Relaxed structures from a DFT study of a Si dangling bond (backed by two Si and one O) near the interface of HfO2/SiO2 on Si(001)

They can include metastable forms and reference structures, such as a clean host or a free molecule. Learned potentials proposed many of the starting structures, and made any amorphous part.

A reaction's end (H5Hf33O131Si122, net moment 1 μB), relaxed in HSE06:
291
Lattice="10.8885 0 0 0 10.8885 0 1.0762 -0.3654 37.9438" pbc="T T T"
O 3.065 8.235 0.042
Si 1.424 1.68 0.142
O 2.878 2.438 0.104
O 8.387 8.012 0.235
Si 3.965 3.663 0.295
Si 9.49 9.204 0.296
Si 2.033 7.016 0.385
Si 7.253 6.886 0.517
Si 4.191 9.304 0.52
Si 7.514 1.746 0.561
Si 9.219 3.485 0.625
Si 0.285 8.099 1.578
Si 5.68 2.699 1.679
Si 3.006 5.339 1.689
Si 8.466 10.827 1.711
Si 0.147 2.604 1.845
Si 8.352 5.292 1.819
Si 5.693 8.058 1.802
Si 3.085 10.75 1.964
Si 9.828 6.718 3.015
Si 4.403 1.334 3.139
Si 1.575 4.036 3.066
Si 4.347 6.663 3.128
Si 1.563 9.415 3.102
Si 7.064 9.48 3.085
Si 9.79 1.185 3.195
Si 6.949 4.025 3.174
Si 8.378 2.618 4.447
Si 2.96 2.675 4.427
Si 0.245 5.386 4.445
Si 2.948 8.051 4.434
Si 8.449 8.085 4.395
Si 0.27 10.754 4.53
Si 5.722 10.821 4.481
Si 5.664 5.373 4.559
Si 1.629 1.294 5.811
Si 7.059 1.28 5.846
Si 4.284 4.002 5.849
Si 9.758 4.006 5.784
Si 1.601 6.72 5.819
Si 7.082 6.757 5.814
Si 4.317 9.444 5.788
Si 9.768 9.409 5.834
Si 2.979 -0.069 7.171
Si 5.675 2.643 7.165
Si 0.242 2.653 7.152
Si 2.947 5.381 7.184
Si 8.418 5.368 7.17
Si 0.244 8.063 7.181
Si 5.697 8.108 7.163
Si 8.422 10.801 7.168
Si 4.341 1.296 8.538
Si 9.764 1.287 8.513
Si 1.588 4.029 8.522
Si 7.029 4.008 8.515
Si 4.328 6.735 8.52
Si 9.769 6.726 8.55
Si 1.601 9.446 8.512
Si 7.058 9.469 8.529
Si 5.723 -0.048 9.883
Si 8.378 2.636 9.867
Si 2.985 2.702 9.856
Si 5.682 5.371 9.879
Si 11.125 5.369 9.9
Si 2.984 8.112 9.874
Si 8.399 8.1 9.893
Si 11.1 10.789 9.851
Si 1.597 1.303 11.095
Si 9.709 4.017 11.208
Si 7.016 6.747 11.235
Si 1.612 6.754 11.226
Si 4.381 9.472 11.212
Si 7.053 1.292 11.298
Si 4.345 4.034 11.284
Si 9.736 9.467 11.278
Si 3.004 0.021 12.425
Si 11.086 2.586 12.435
Si 8.367 5.399 12.583
Si 2.995 5.454 12.607
Si 5.707 8.12 12.634
Si 11.141 8.109 12.587
Si 8.357 -0.105 12.7
Si 5.705 2.664 12.669
Si 1.552 3.982 13.7
Si 1.694 9.546 13.758
Si 9.805 1.266 13.932
Si 9.756 6.758 13.935
Si 4.309 1.255 13.95
Si 7.034 4.069 14.031
Si 4.275 6.87 14.049
Si 7.024 9.42 14.151
Si 2.644 2.47 15.064
Si 10.962 5.123 15.062
Si 0.583 0.135 15.161
Si 8.747 2.917 15.184
Si 3.305 8.724 15.233
Si 5.125 10.339 15.245
Si 5.874 5.723 15.306
Si 8.262 7.797 15.456
O 1.59 1.342 15.595
O 9.869 4.026 15.66
O 7.089 6.711 15.764
H 0.863 5.742 16.148
O 3.044 3.306 16.396
O 8.189 2.159 16.518
H 5.414 -0.132 16.646
O 11.228 10.21 16.565
O 5.11 5.388 16.705
O 2.526 8.628 16.706
O 8.932 8.081 16.935
Si 1.312 9.337 17.543
Si 2.587 3.369 17.945
O 6.488 3.557 17.866
Si 7.864 2.718 17.999
O 10.041 5.909 17.973
O 1.072 3.977 18.083
Si 5.313 4.637 18.109
Si 9.804 7.497 18.182
O 11.247 8.223 18.221
O 9.225 3.476 18.488
O 2.663 1.886 18.552
O 3.831 4.188 18.617
Si 10.502 4.495 18.638
O 1.971 10.248 18.705
O 7.435 1.523 18.968
O 5.933 5.567 19.279
Si 2.055 0.76 19.518
O 9.023 7.754 19.609
O 11.439 1.273 19.874
O 6.645 10.1 19.971
O 10.704 4.755 20.207
Si 7.514 0.567 20.25
O 9.109 0.283 20.433
Si 6.357 5.216 20.801
O 2.914 0.618 20.87
Si 10.372 1.059 21.041
O 7.797 4.568 21.092
Si 9.187 8.015 21.203
Hf 5.971 8.831 21.298
O 5.249 4.198 21.437
O 6.345 6.694 21.485
O 7.06 1.232 21.638
O 10.339 8.984 21.594
O 3.224 5.806 21.664
Hf 9.692 4.498 21.815
O 10.014 2.446 21.877
O 4.119 8.277 21.856
O 7.837 8.583 22.014
O 9.304 6.609 22.059
O 1.529 7.747 22.148
O 2.822 3.196 22.169
Si 3.858 4.415 22.192
O 11.022 0.318 22.328
Si 2.991 7.238 22.361
O 5.391 10.302 22.574
Hf 3.111 1.085 22.779
O 11.249 4.851 23.139
Hf 0.673 9.282 23.118
Hf 7.557 6.681 23.305
O 2.569 10.004 23.279
Hf 6.553 0.894 23.524
O 4.87 1.991 23.562
O 1.556 1.87 23.715
O 3.811 4.65 23.845
O 6.441 5.064 23.814
Hf 10.409 1.594 23.936
O 8.827 4.917 23.936
O 8.379 2.039 23.991
O 3.327 7.265 24.033
O 5.854 7.665 24.013
Hf 4.417 9.246 24.119
Hf 1.812 3.881 24.169
O 10.605 -0.223 24.723
Hf 10.396 6.09 24.714
O 11.433 7.886 24.653
O 8.697 7.498 24.76
O 6.184 10.21 24.897
Hf 7.471 3.664 25
Hf 5.012 5.978 24.974
O 3.68 0.396 25.05
O 10.973 3.117 25.246
O 1.346 5.541 25.443
O 6.548 1.736 25.52
Hf 4.509 2.254 25.692
O 2.684 3.064 25.886
O 5.557 4.07 25.919
Hf 2.125 7.375 26.002
O 3.676 8.834 26.015
O 6.66 6.343 26.309
O 3.726 6.087 26.496
O 8.573 9.832 26.508
O 9.756 6.067 26.586
Hf 6.793 -0.177 26.755
O 1.422 0.833 26.839
Hf 8.271 7.648 26.762
Hf 10.494 10.489 26.776
O 7.956 3.826 26.894
O 1.253 9.184 26.861
Hf 2.986 10.535 26.893
O 9.895 1.518 27.038
Hf 0.907 2.773 27.15
O 4.66 0.967 27.333
O 6.473 8.891 27.558
Hf 6.481 4.993 27.877
O 9.95 8.007 27.999
O 1.911 6.964 28.056
O 7.23 1.214 28.176
O 10.359 3.986 28.174
O 2.21 3.854 28.309
Hf 8.843 2.576 28.366
O 4.876 3.758 28.45
Hf 3.351 5.533 28.48
O 7.995 6.252 28.515
Hf 9.928 5.932 28.727
O 5.185 6.469 28.836
O 2.743 9.789 28.861
O 10.589 10.394 28.856
Hf 11.692 8.58 28.964
Hf 5.564 1.963 29.184
O 0.891 1.937 29.326
O 7.263 3.544 29.391
Hf 5.732 8.403 29.384
O 5.374 10.559 29.636
O 3.702 1.589 29.882
O 11.034 7.015 30.101
Hf 2.316 3.039 30.189
O 9.244 1.962 30.257
O 2.866 5.171 30.367
O 7.342 8.271 30.365
Hf 3.581 10.445 30.507
Hf 10.86 0.561 30.555
O 9.496 4.763 30.676
O 4.38 8.566 30.896
O 11.758 9.435 30.872
O 5.812 2.596 31.224
Hf 7.885 3.328 31.388
O 1.913 0.932 31.563
O 0.997 3.768 31.622
Si 10.525 4.599 31.896
Si 7.676 8.478 31.928
O 3.452 3.457 32.07
O 7.041 5.013 32.092
Hf 11.123 7.952 32.136
O 9.85 0.162 32.245
O 9.136 7.923 32.193
O 2.355 7.294 32.251
O 7.43 10.026 32.291
Hf 2.463 5.269 32.437
Si 4.79 2.681 32.492
O 7.776 1.772 32.601
O 11.194 5.888 32.588
O 3.157 9.924 32.692
O 4.221 1.191 32.841
O 6.471 7.673 32.752
Si 8.382 0.316 32.889
O 4.687 6.041 32.93
Si 2.703 0.565 32.959
O 9.638 3.71 32.971
Hf 4.012 8.039 32.962
Si 6.332 6.027 33.093
O 5.419 3.382 33.825
O 11.141 8.755 33.952
O 1.859 0.924 34.251
O 2.426 5.28 34.399
O 8.265 0.129 34.513
O 7.099 5.94 34.531
Si 9.899 3.552 34.623
O 11.461 3.102 34.821
O 3.362 7.703 34.812
O 3.456 2.624 35.237
O 8.791 2.562 35.224
O 9.544 4.996 35.212
Si 1.874 2.191 35.274
Si 5.085 2.826 35.337
O 9.2 7.533 35.282
O 6.192 1.617 35.444
Si 2.416 6.521 35.43
Si 10.715 8.164 35.381
Si 7.802 1.304 35.513
Si 8.41 6.135 35.479
O 11.782 6.998 35.722
O 5.371 3.726 36.665
O 10.797 9.211 36.652
O 1.598 1.748 36.777
O 2.87 5.953 36.884
O 8.091 0.813 37.027
O 7.847 5.988 36.993
O 5.897 9.58 37.102
H 10.689 3.585 37.222
H 6.626 10.205 37.177
H 2.663 -0.143 37.873
